Lu2S2Te (P-3m1)

Lu2S2Te was derived from La2S2Te (P-3m1; itself a constructed crystal) by replacing La by Lu.

r2SCAN: meta-GGA DFT (our DFT code), gave the structure
HSE06: hybrid DFT (VASP), at the r2SCAN geometry

Computing times, on virtual CPUs of a shared AMD EPYC server
Method | k-points | One run
r2SCAN (our DFT code) | 6×6×3 | 17 s on 1 CPU
r2SCAN+D3(BJ)+SOC (our DFT code) | 6×6×3 | 25 s on 1 CPU
TASK (VASP) | 6×6×3 | not given
r2SCANh (VASP) | 3×3×2 | not given
HSE06 (VASP) | 3×3×2 | not given
One run is the wall time to compute the 5-atom cell from scratch, at fixed geometry with those k-points, plus any analysis of its bands, orbitals and charges, which differs between methods.

Spin-orbit coupling is left out of the properties listed below, though the crystal holds Te. The formation energy's elemental references include the S8 molecule. For the thermal conductivity, force constants were fitted to randomly displaced supercells, with k-meshes of their own, for the phonons' Boltzmann equation with three-phonon, four-phonon and isotope scattering. The crystal is perfect, ordered and at its 0 K volume, and conduction and scattering by electrons are left out. With r2SCAN or PBEsol, half of about 90 measured crystals came within a fifth and nine in ten within a factor of 2, not counting the softest and most anharmonic, for which no value is given. Heat that tunnels between modes is added, by Wigner's formula. A random alloy can conduct several times less than an ordered one, and tens of times less if its masses differ widely. A learned potential lacks long-range dipole forces, and is typically 10 to 25% from DFT.

Property | Method and value
Band gap (eV) | r2SCAN gives 1.82, HSE06 gives 2.24
Formation energy (eV/atom) | r2SCAN gives −2.026
Volume per atom (Å³) | r2SCAN gives 25.16
Mean lattice thermal conductivity at 300 K (W/(m K)) | r2SCAN gives 1.99

In r2SCAN the gap is indirect; the valence edge is mainly S p and Te p; the conduction edge is mainly Lu d and Lu s. LDA in the program GPAW disagrees on the band gap, giving 1.13 eV. PBEsol in our DFT code disagrees on the band gap, giving 1.25 eV.

At 0 K, r2SCAN finds no imaginary vibration at the zone centre.

The crystal is trigonal (P-3m1). Its primitive cell in JSON:
{"lattice_angstrom": [[4.3703, 0.0, 0.0], [-2.1851, 3.7848, 0.0], [0.0, 0.0, 7.6056]], "species": ["S", "S", "Te", "Lu", "Lu"], "fractional": [[0.3333, 0.6667, 0.6336], [0.6667, 0.3333, 0.3664], [0.0, 0.0, 0.0], [0.3333, 0.6667, 0.269], [0.6667, 0.3333, 0.731]]}